Relaxed structures from a DFT study of Sb on Cu's site at the 1/2⟨110⟩ 60° dislocation in Cu (Fm-3m)

They can include metastable forms and reference structures, such as a clean host or a free molecule. Learned potentials proposed many of the starting structures, and made any amorphous part.

The defect in the dipole's cell (Cu629Sb), relaxed in PBEsol with the first 423 atoms held:
630
Lattice="38.3183 0 -0.6299 1.134 24.7042 0.6525 0 0 7.559" pbc="T T T"
Cu 37.302 9.267 -0.253
Cu 34.447 11.239 -0.177
Cu 25.798 4.902 -0.086
Cu 21.376 4.965 -0.121
Cu 16.905 5.121 -0.135
Cu 22.924 6.986 -0.073
Cu 27.272 6.958 -0.053
Cu 31.613 7.018 -0.056
Cu 18.603 7.118 -0.092
Cu 35.933 7.139 -0.117
Cu 33.022 9.123 -0.106
Cu 36.321 1.027 0.007
Cu 33.232 2.956 -0.027
Cu 37.722 3.107 0.033
Cu 30.205 4.933 -0.049
Cu 34.618 5.036 -0.019
Cu 24.434 9.028 -0.037
Cu 28.729 9.04 -0.048
Cu 20.152 9.137 -0.045
Cu 1.882 7.311 0.271
Cu 36.044 23.65 0.636
Cu 2.519 1.179 0.718
Cu 0.779 5.183 0.729
Cu 37.773 19.651 0.664
Cu 39.147 21.733 0.676
Cu 3.948 3.23 0.837
Cu 36.519 17.538 0.844
Cu 7.054 1.239 0.867
Cu 38.01 13.446 0.908
Cu 16.083 1.089 0.986
Cu 11.574 1.232 0.953
Cu 8.514 3.272 1.002
Cu 5.376 5.264 1.049
Cu 36.582 11.314 0.997
Cu 17.604 3.058 1.067
Cu 13.071 3.241 1.051
Cu 19.151 5.034 1.129
Cu 14.624 5.216 1.125
Cu 9.965 5.306 1.124
Cu 38.073 7.225 1.056
Cu 35.164 9.186 1.094
Cu 34.068 0.947 1.237
Cu 23.59 4.921 1.154
Cu 28.002 4.907 1.194
Cu 32.408 4.977 1.225
Cu 20.756 7.04 1.176
Cu 25.098 6.959 1.198
Cu 29.444 6.98 1.209
Cu 33.777 7.071 1.185
Cu 16.478 7.215 1.163
Cu 8.213 7.37 1.197
Cu 12.332 7.409 1.169
Cu 26.582 9.021 1.222
Cu 22.288 9.067 1.22
Cu 30.876 9.075 1.191
Cu 18.027 9.23 1.212
Cu 13.807 9.441 1.219
Cu 9.595 9.493 1.25
Cu 32.311 11.181 1.15
Cu 35.471 3.026 1.258
Cu 36.843 5.107 1.274
Cu 5.38 9.435 1.33
Cu 19.519 11.247 1.256
Cu 6.79 11.538 1.327
Cu 15.279 11.455 1.26
Cu 11.032 11.574 1.276
Cu 16.753 13.47 1.3
Cu 8.23 13.638 1.325
Cu 12.496 13.624 1.302
Cu 9.696 15.72 1.333
Cu 13.987 15.659 1.337
Cu 6.839 17.767 1.347
Cu 3.883 19.775 1.335
Cu 2.234 23.81 1.326
Cu 4.005 7.338 1.35
Cu 2.533 11.462 1.442
Cu 3.964 13.57 1.393
Cu 1.111 15.571 1.445
Cu 5.401 15.675 1.358
Cu 2.503 17.683 1.365
Cu 15.524 17.684 1.382
Cu 11.186 17.778 1.36
Cu 8.288 19.837 1.367
Cu 12.703 19.811 1.406
Cu 5.296 21.849 1.355
Cu 9.753 21.882 1.421
Cu 6.732 23.905 1.412
Cu 1.119 9.351 1.524
Cu 14.21 21.822 1.469
Cu 15.713 23.815 1.548
Cu 11.227 23.913 1.505
Cu 0.26 1.11 1.93
Cu 36.899 21.653 1.904
Cu 38.3 23.733 1.927
Cu 1.669 3.186 1.986
Cu 38.663 17.619 2.031
Cu 4.785 1.219 2.052
Cu 9.318 1.248 2.18
Cu 13.827 1.177 2.232
Cu 6.231 3.251 2.2
Cu 3.078 5.236 2.17
Cu 38.716 11.397 2.162
Cu 37.29 15.494 2.156
Cu 15.343 3.156 2.32
Cu 10.794 3.279 2.294
Cu 37.302 9.267 2.267
Cu 34.447 11.239 2.343
Cu 35.876 13.363 2.262
Cu 25.798 4.902 2.434
Cu 21.376 4.965 2.399
Cu 16.905 5.121 2.384
Cu 7.662 5.286 2.365
Cu 12.299 5.29 2.387
Cu 22.924 6.986 2.447
Cu 18.603 7.118 2.427
Cu 35.933 7.139 2.403
Cu 14.389 7.326 2.424
Cu 10.282 7.41 2.438
Cu 33.022 9.123 2.414
Cu 36.321 1.027 2.526
Cu 33.232 2.956 2.492
Cu 30.205 4.933 2.47
Cu 34.618 5.036 2.501
Cu 27.272 6.958 2.466
Cu 31.613 7.018 2.463
Cu 6.117 7.343 2.503
Cu 24.434 9.028 2.483
Cu 28.729 9.04 2.472
Cu 20.152 9.137 2.475
Cu 15.915 9.339 2.473
Cu 7.49 9.461 2.54
Cu 11.7 9.499 2.49
Cu 17.398 11.351 2.517
Cu 13.156 11.537 2.525
Cu 37.722 3.107 2.552
Cu 4.665 11.505 2.634
Cu 8.911 11.566 2.556
Cu 6.098 13.609 2.611
Cu 10.362 13.648 2.569
Cu 14.627 13.561 2.56
Cu 16.121 15.583 2.602
Cu 7.548 15.706 2.6
Cu 11.843 15.705 2.593
Cu 4.669 17.732 2.61
Cu 13.359 17.744 2.632
Cu 9.011 17.784 2.611
Cu 1.675 19.72 2.579
Cu 6.086 19.815 2.609
Cu 10.493 19.836 2.647
Cu 3.066 21.799 2.589
Cu 7.524 21.876 2.647
Cu 4.482 23.87 2.623
Cu 3.256 9.406 2.669
Cu 1.828 13.517 2.715
Cu 3.254 15.63 2.651
Cu 14.919 19.76 2.68
Cu 16.449 21.751 2.742
Cu 11.98 21.866 2.709
Cu 8.982 23.918 2.724
Cu 1.882 7.311 2.79
Cu 13.468 23.881 2.791
Cu 2.519 1.179 3.238
Cu 0.779 5.183 3.249
Cu 37.773 19.651 3.183
Cu 39.147 21.733 3.195
Cu 36.044 23.65 3.156
Cu 7.054 1.239 3.387
Cu 3.948 3.23 3.357
Cu 38.01 13.446 3.427
Cu 36.519 17.538 3.364
Cu 16.083 1.089 3.505
Cu 11.574 1.232 3.472
Cu 8.514 3.272 3.521
Cu 36.582 11.314 3.517
Cu 17.604 3.058 3.587
Cu 13.071 3.241 3.571
Cu 19.151 5.034 3.649
Cu 14.624 5.216 3.644
Cu 5.376 5.264 3.569
Cu 9.965 5.306 3.644
Cu 38.073 7.225 3.576
Cu 35.164 9.186 3.614
Cu 23.59 4.921 3.674
Cu 28.002 4.907 3.713
Cu 32.408 4.977 3.744
Cu 20.756 7.04 3.696
Cu 25.098 6.959 3.718
Cu 29.444 6.98 3.729
Cu 33.777 7.071 3.705
Cu 16.478 7.215 3.683
Cu 8.213 7.37 3.717
Cu 12.332 7.409 3.689
Cu 26.582 9.021 3.741
Cu 22.288 9.067 3.739
Cu 30.876 9.075 3.711
Cu 18.027 9.23 3.732
Cu 13.807 9.441 3.739
Cu 32.311 11.181 3.669
Cu 34.068 0.947 3.757
Cu 35.471 3.026 3.777
Cu 36.843 5.107 3.793
Cu 5.38 9.435 3.849
Cu 9.595 9.493 3.769
Cu 19.519 11.247 3.776
Cu 6.79 11.538 3.847
Cu 15.279 11.455 3.779
Cu 11.032 11.574 3.796
Cu 16.753 13.47 3.819
Cu 8.23 13.638 3.844
Cu 12.496 13.624 3.822
Cu 2.234 23.81 3.846
Cu 4.005 7.338 3.87
Cu 3.964 13.57 3.913
Cu 5.401 15.675 3.878
Cu 9.696 15.72 3.853
Cu 13.987 15.659 3.857
Cu 2.503 17.683 3.885
Cu 15.524 17.684 3.902
Cu 6.839 17.767 3.866
Cu 11.186 17.778 3.88
Cu 3.883 19.775 3.854
Cu 8.288 19.837 3.887
Cu 12.703 19.811 3.925
Cu 5.296 21.849 3.875
Cu 9.753 21.882 3.941
Cu 6.732 23.905 3.932
Cu 1.119 9.351 4.043
Cu 2.533 11.462 3.961
Cu 1.111 15.571 3.965
Cu 14.21 21.822 3.989
Cu 11.227 23.913 4.024
Cu 15.713 23.815 4.068
Cu 0.26 1.11 4.449
Cu 36.899 21.653 4.424
Cu 38.3 23.733 4.447
Cu 1.669 3.186 4.505
Cu 38.663 17.619 4.55
Cu 4.785 1.219 4.571
Cu 9.318 1.248 4.7
Cu 6.231 3.251 4.719
Cu 3.078 5.236 4.69
Cu 38.716 11.397 4.681
Cu 37.29 15.494 4.676
Cu 13.827 1.177 4.751
Cu 15.343 3.156 4.84
Cu 10.794 3.279 4.814
Cu 37.302 9.267 4.786
Cu 35.876 13.363 4.781
Cu 21.376 4.965 4.919
Cu 16.905 5.121 4.904
Cu 7.662 5.286 4.885
Cu 12.299 5.29 4.907
Cu 18.603 7.118 4.947
Cu 35.933 7.139 4.922
Cu 14.389 7.326 4.943
Cu 33.022 9.123 4.934
Cu 34.447 11.239 4.862
Cu 36.321 1.027 5.046
Cu 33.232 2.956 5.012
Cu 25.798 4.902 4.953
Cu 30.205 4.933 4.99
Cu 34.618 5.036 5.02
Cu 22.924 6.986 4.966
Cu 27.272 6.958 4.986
Cu 31.613 7.018 4.983
Cu 6.117 7.343 5.022
Cu 10.282 7.41 4.958
Cu 24.434 9.028 5.003
Cu 28.729 9.04 4.992
Cu 20.152 9.137 4.994
Cu 15.915 9.339 4.992
Cu 11.7 9.499 5.01
Cu 17.398 11.351 5.037
Cu 13.156 11.537 5.045
Cu 37.722 3.107 5.072
Cu 7.49 9.461 5.06
Cu 8.911 11.566 5.076
Cu 6.098 13.609 5.131
Cu 10.362 13.648 5.089
Cu 14.627 13.561 5.08
Cu 16.121 15.583 5.122
Cu 7.548 15.706 5.12
Cu 11.843 15.705 5.113
Cu 4.669 17.732 5.129
Cu 9.011 17.784 5.13
Cu 1.675 19.72 5.099
Cu 6.086 19.815 5.129
Cu 3.066 21.799 5.109
Cu 4.482 23.87 5.142
Cu 3.256 9.406 5.188
Cu 4.665 11.505 5.153
Cu 1.828 13.517 5.234
Cu 3.254 15.63 5.17
Cu 13.359 17.744 5.151
Cu 10.493 19.836 5.167
Cu 14.919 19.76 5.199
Cu 7.524 21.876 5.167
Cu 11.98 21.866 5.229
Cu 8.982 23.918 5.244
Cu 1.882 7.311 5.31
Cu 16.449 21.751 5.262
Cu 13.468 23.881 5.311
Cu 37.773 19.651 5.703
Cu 39.147 21.733 5.715
Cu 36.044 23.65 5.675
Cu 2.519 1.179 5.758
Cu 0.779 5.183 5.768
Cu 7.054 1.239 5.907
Cu 3.948 3.23 5.877
Cu 38.01 13.446 5.947
Cu 36.519 17.538 5.883
Cu 16.083 1.089 6.025
Cu 11.574 1.232 5.992
Cu 8.514 3.272 6.041
Cu 36.582 11.314 6.036
Cu 17.604 3.058 6.107
Cu 13.071 3.241 6.09
Cu 5.376 5.264 6.088
Cu 38.073 7.225 6.096
Cu 35.164 9.186 6.133
Cu 23.59 4.921 6.194
Cu 28.002 4.907 6.233
Cu 19.151 5.034 6.168
Cu 14.624 5.216 6.164
Cu 9.965 5.306 6.164
Cu 20.756 7.04 6.215
Cu 25.098 6.959 6.237
Cu 29.444 6.98 6.249
Cu 33.777 7.071 6.224
Cu 16.478 7.215 6.202
Cu 8.213 7.37 6.236
Cu 12.332 7.409 6.209
Cu 30.876 9.075 6.231
Cu 32.311 11.181 6.189
Cu 34.068 0.947 6.277
Cu 35.471 3.026 6.297
Cu 32.408 4.977 6.264
Cu 36.843 5.107 6.313
Cu 26.582 9.021 6.261
Cu 22.288 9.067 6.259
Cu 18.027 9.23 6.251
Cu 13.807 9.441 6.258
Cu 9.595 9.493 6.289
Cu 19.519 11.247 6.296
Cu 15.279 11.455 6.299
Cu 11.032 11.574 6.316
Cu 16.753 13.47 6.339
Cu 12.496 13.624 6.342
Cu 4.005 7.338 6.389
Cu 5.38 9.435 6.369
Cu 6.79 11.538 6.367
Cu 3.964 13.57 6.433
Cu 8.23 13.638 6.364
Cu 5.401 15.675 6.397
Cu 9.696 15.72 6.373
Cu 13.987 15.659 6.377
Cu 2.503 17.683 6.404
Cu 15.524 17.684 6.422
Cu 6.839 17.767 6.386
Cu 11.186 17.778 6.4
Cu 3.883 19.775 6.374
Cu 8.288 19.837 6.406
Cu 12.703 19.811 6.445
Cu 5.296 21.849 6.395
Cu 2.234 23.81 6.365
Cu 2.533 11.462 6.481
Cu 1.111 15.571 6.484
Cu 14.21 21.822 6.509
Cu 9.753 21.882 6.461
Cu 6.732 23.905 6.452
Cu 11.227 23.913 6.544
Cu 1.119 9.351 6.563
Cu 15.713 23.815 6.588
Cu 36.899 21.653 6.944
Cu 0.26 1.11 6.969
Cu 1.669 3.186 7.025
Cu 38.3 23.733 6.966
Cu 4.785 1.219 7.091
Cu 38.663 17.619 7.07
Cu 9.318 1.248 7.22
Cu 6.231 3.251 7.239
Cu 3.078 5.236 7.209
Cu 38.716 11.397 7.201
Cu 37.29 15.494 7.196
Cu 13.827 1.177 7.271
Cu 10.794 3.279 7.334
Cu 35.876 13.363 7.301
Cu 15.343 3.156 7.359
Cu 7.662 5.286 7.405
Cu 12.299 5.29 7.426
Cu 6.117 7.343 7.542
Cu 14.389 7.326 7.463
Cu 10.282 7.41 7.478
Cu 15.915 9.339 7.512
Cu 11.7 9.499 7.53
Cu 7.49 9.461 7.58
Cu 17.398 11.351 7.556
Cu 13.156 11.537 7.565
Cu 8.911 11.566 7.595
Cu 10.362 13.648 7.61
Cu 14.627 13.561 7.599
Cu 16.121 15.583 7.641
Cu 7.548 15.706 7.64
Cu 11.843 15.705 7.633
Cu 4.669 17.732 7.649
Cu 1.675 19.72 7.619
Cu 6.086 19.815 7.648
Cu 3.066 21.799 7.628
Cu 3.256 9.406 7.708
Cu 4.665 11.505 7.673
Cu 6.098 13.609 7.651
Cu 3.254 15.63 7.69
Cu 13.359 17.744 7.671
Cu 9.011 17.784 7.651
Cu 10.493 19.836 7.686
Cu 14.919 19.76 7.72
Cu 7.524 21.876 7.688
Cu 11.98 21.866 7.75
Cu 4.482 23.87 7.662
Cu 1.828 13.517 7.754
Cu 16.449 21.751 7.781
Cu 8.982 23.918 7.763
Cu 13.468 23.881 7.83
Cu 18.334 0.999 -0.263
Cu 27.318 0.826 -0.151
Cu 22.823 0.863 -0.23
Cu 19.849 2.976 -0.185
Cu 31.822 0.888 -0.055
Cu 24.316 2.872 -0.144
Cu 28.773 2.871 -0.082
Cu 30.179 11.135 -0.064
Cu 31.613 13.24 -0.094
Cu 25.912 11.078 -0.016
Cu 21.643 11.161 -0.004
Cu 27.368 13.146 -0.006
Cu 23.112 13.183 0.03
Cu 28.791 15.264 0.005
Cu 30.179 17.387 0.021
Cu 24.569 15.202 0.061
Cu 20.358 15.385 0.083
Cu 26 17.211 0.13
Cu 21.888 17.407 0.131
Cu 23.84 19.44 0.195
Cu 28.742 19.46 0.228
Cu 20.925 21.579 0.242
Cu 25.44 21.507 0.309
Cu 22.454 23.566 0.329
Cu 33.254 19.516 0.442
Cu 30.107 21.509 0.396
Cu 26.979 23.496 0.396
Cu 31.533 23.539 0.532
Cu 34.643 21.575 0.593
Cu 20.579 0.921 1.009
Cu 35.159 15.407 1
Cu 25.069 0.825 1.066
Cu 22.085 2.913 1.09
Cu 26.544 2.857 1.145
Cu 33.744 13.291 1.092
Cu 29.566 0.84 1.159
Cu 30.999 2.902 1.208
Cu 28.048 11.095 1.226
Cu 29.488 13.199 1.218
Cu 30.904 15.303 1.205
Cu 32.282 17.399 1.155
Cu 23.775 11.102 1.254
Cu 25.241 13.141 1.277
Cu 20.99 13.266 1.296
Cu 26.692 15.198 1.304
Cu 22.462 15.283 1.336
Cu 18.245 15.487 1.345
Cu 28.078 17.359 1.344
Cu 23.942 17.309 1.387
Cu 19.795 17.505 1.391
Cu 21.612 19.516 1.442
Cu 17.133 19.684 1.43
Cu 26.305 19.413 1.49
Cu 30.963 19.482 1.542
Cu 23.183 21.505 1.517
Cu 18.68 21.667 1.493
Cu 27.784 21.465 1.588
Cu 24.704 23.522 1.614
Cu 20.204 23.643 1.573
Cu 29.246 23.5 1.714
Cu 32.37 21.52 1.759
Cu 35.534 19.576 1.856
Cu 33.787 23.579 1.855
Cu 34.399 17.445 2.236
Cu 22.821 0.866 2.288
Cu 18.334 0.999 2.257
Cu 19.849 2.976 2.335
Cu 27.313 0.816 2.368
Cu 24.316 2.872 2.374
Cu 28.77 2.866 2.437
Cu 31.613 13.24 2.426
Cu 33.028 15.34 2.375
Cu 31.815 0.882 2.464
Cu 25.912 11.08 2.504
Cu 30.179 11.135 2.455
Cu 21.644 11.162 2.516
Cu 23.113 13.187 2.549
Cu 27.369 13.151 2.514
Cu 28.796 15.269 2.521
Cu 30.172 17.394 2.539
Cu 18.873 13.366 2.559
Cu 24.574 15.214 2.579
Cu 20.356 15.383 2.602
Cu 26.001 17.274 2.625
Cu 21.882 17.402 2.65
Cu 17.673 17.599 2.65
Cu 23.951 19.447 2.691
Cu 28.659 19.45 2.721
Cu 19.362 19.601 2.695
Cu 25.472 21.466 2.788
Cu 20.926 21.582 2.76
Cu 22.45 23.569 2.846
Cu 17.958 23.731 2.823
Cu 30.077 21.485 2.912
Cu 26.969 23.487 2.917
Cu 33.258 19.515 2.96
Cu 34.644 21.574 3.111
Cu 31.515 23.525 3.051
Cu 20.58 0.92 3.529
Cu 35.159 15.407 3.521
Cu 25.068 0.83 3.585
Cu 22.085 2.913 3.61
Cu 33.744 13.291 3.612
Cu 29.563 0.838 3.679
Cu 26.544 2.858 3.663
Cu 30.999 2.901 3.727
Cu 28.048 11.095 3.745
Cu 29.488 13.198 3.738
Cu 30.904 15.303 3.722
Cu 32.283 17.396 3.672
Cu 23.775 11.103 3.773
Cu 25.241 13.144 3.795
Cu 20.991 13.266 3.815
Cu 26.691 15.204 3.813
Cu 22.463 15.284 3.853
Cu 18.245 15.487 3.865
Cu 23.942 17.313 3.894
Cu 28.079 17.36 3.854
Cu 19.796 17.505 3.914
Cu 26.307 19.405 3.889
Cu 21.616 19.517 3.946
Cu 17.133 19.685 3.95
Cu 23.182 21.511 4.021
Cu 18.681 21.667 4.013
Cu 30.976 19.479 4.052
Cu 27.786 21.462 4.091
Cu 24.7 23.532 4.12
Cu 20.205 23.643 4.094
Cu 29.24 23.497 4.235
Cu 32.379 21.521 4.275
Cu 35.534 19.576 4.377
Cu 33.79 23.58 4.373
Cu 22.824 0.865 4.809
Cu 18.334 0.999 4.777
Cu 34.398 17.446 4.756
Cu 27.314 0.827 4.886
Cu 24.317 2.873 4.895
Cu 19.849 2.975 4.855
Cu 31.613 13.239 4.945
Cu 33.026 15.34 4.895
Cu 31.822 0.888 4.983
Cu 28.771 2.87 4.956
Cu 25.912 11.079 5.023
Cu 30.179 11.134 4.975
Cu 21.643 11.161 5.035
Cu 27.368 13.148 5.032
Cu 28.791 15.266 5.036
Cu 23.111 13.184 5.069
Cu 18.873 13.367 5.078
Cu 24.568 15.207 5.099
Cu 20.359 15.385 5.121
Cu 26.002 17.221 5.114
Cu 30.182 17.384 5.054
Cu 21.888 17.408 5.169
Cu 17.672 17.598 5.17
Cu 23.842 19.44 5.192
Cu 28.751 19.452 5.221
Cu 19.361 19.6 5.214
Cu 25.43 21.523 5.267
Cu 20.926 21.58 5.278
Cu 17.958 23.731 5.343
Cu 30.114 21.505 5.426
Cu 26.974 23.499 5.434
Cu 22.455 23.567 5.366
Cu 33.258 19.516 5.481
Cu 34.646 21.575 5.631
Cu 31.536 23.538 5.569
Cu 20.581 0.919 6.049
Cu 35.158 15.407 6.04
Cu 25.07 0.832 6.105
Cu 22.085 2.913 6.13
Cu 33.744 13.291 6.132
Cu 29.576 0.852 6.199
Cu 26.545 2.86 6.184
Cu 31.002 2.905 6.247
Cu 30.902 15.302 6.243
Cu 32.285 17.396 6.193
Cu 23.774 11.101 6.293
Cu 28.048 11.094 6.265
Cu 25.24 13.138 6.315
Cu 29.487 13.199 6.257
Cu 20.989 13.264 6.335
Cu 26.688 15.192 6.337
Cu 22.459 15.277 6.374
Cu 18.246 15.486 6.384
Cu 23.938 17.292 6.419
Cu 28.1 17.316 6.371
Cu 19.795 17.504 6.432
Sb 26.324 19.435 6.472
Cu 21.604 19.517 6.474
Cu 17.133 19.685 6.469
Cu 18.683 21.666 6.532
Cu 30.977 19.482 6.578
Cu 23.174 21.511 6.551
Cu 27.879 21.532 6.625
Cu 24.708 23.525 6.649
Cu 20.207 23.642 6.613
Cu 32.381 21.525 6.797
Cu 29.275 23.53 6.753
Cu 35.533 19.577 6.897
Cu 33.793 23.582 6.894
Cu 34.399 17.447 7.277
Cu 33.026 15.341 7.415
Cu 18.873 13.367 7.599
Cu 17.672 17.598 7.689
Cu 19.36 19.6 7.734
Cu 17.958 23.731 7.862
